Relaxed structures from a DFT study of the aqueous cleavage of the Si-H bond of Si(SiH3)3-H (a cluster model of silicon) by HF with HCl; 3 further explicit waters, its parts already together

They can include metastable forms and fragments. Learned potentials proposed many of the starting structures.

The reactants' complex (1 Cl, 1 F, 18 H, 3 O and 4 Si atoms, singlet), relaxed in B3LYP-D4 in a continuum of water:
27
pbc="F F F"
Si -2.568 -0.23 0.277
Si -0.469 -1.268 0.127
Si -0.126 -2.024 -2.066
Si -0.407 -3.088 1.606
H 0.591 -0.3 0.508
F -0.722 2.924 0.134
Cl 2.584 0.839 -1.953
O -0.144 2.117 -2.004
O 0.778 2.148 2.008
O 2.901 1.409 1.021
H -2.782 0.722 -0.845
H -3.636 -1.264 0.212
H -2.711 0.506 1.561
H -0.327 -0.93 -3.051
H -1.122 -3.092 -2.359
H 1.231 -2.6 -2.244
H -1.459 -4.073 1.239
H 0.912 -3.774 1.556
H -0.65 -2.647 3.006
H 0.152 2.441 1.264
H 0.752 1.659 -1.991
H -0.458 2.53 -0.854
H -0.786 1.452 -2.306
H 0.367 1.386 2.453
H 1.722 1.817 1.56
H 3.573 2.106 1.101
H 2.806 1.23 0.041

The products' complex (1 Cl, 1 F, 18 H, 3 O and 4 Si atoms, singlet), relaxed in B3LYP-D4 in a continuum of water:
27
pbc="F F F"
Si 1.162 -0.813 3.256
Si 1.783 -0.306 1.046
Si 0.667 -1.577 -0.585
Si 1.93 1.992 0.579
H 2.738 0.474 -2.372
F 3.372 -0.837 0.945
Cl -1.068 0.667 1.275
O -1.619 1.79 -1.575
O -3.209 -1.219 0.003
O -2.934 -0.225 -2.288
H 0.022 -1.764 3.31
H 2.316 -1.464 3.946
H 0.815 0.405 4.031
H -0.392 -2.43 0.012
H 1.65 -2.484 -1.246
H 0.065 -0.728 -1.642
H 3.359 2.348 0.335
H 1.454 2.822 1.715
H 1.167 2.359 -0.641
H -2.567 -0.674 0.525
H 3.354 0.149 -2.063
H -1.378 1.528 -0.651
H -0.769 1.9 -2.033
H -3.091 -0.691 -1.358
H -4.082 -1.027 0.381
H -2.393 -0.824 -2.833
H -2.353 0.629 -2.073
